Relaxed crystal structures

ScFe6B6 (Cmmm), relaxed in r2SCAN:
{"group": "Cmmm", "cell": {"a": 2.978, "b": 26.572, "c": 3.05}, "sites": [["Sc", "2a", 0, 0, 0], ["Fe", "4i", 0, 0.4043, 0], ["Fe", "4j", 0, 0.1513, 0.5], ["Fe", "4i", 0, 0.2928, 0], ["B", "4j", 0, 0.4628, 0.5], ["B", "4j", 0, 0.071, 0.5], ["B", "4j", 0, 0.2321, 0.5]]}
